Relaxed crystal structures

CaI2 (R-3m), relaxed in r2SCAN+rVV10:
{"group": "R-3m", "cell": {"a": 4.471, "c": 21.024}, "sites": [["Ca", "3a", 0, 0, 0], ["I", "6c", 0, 0, 0.2491]]}
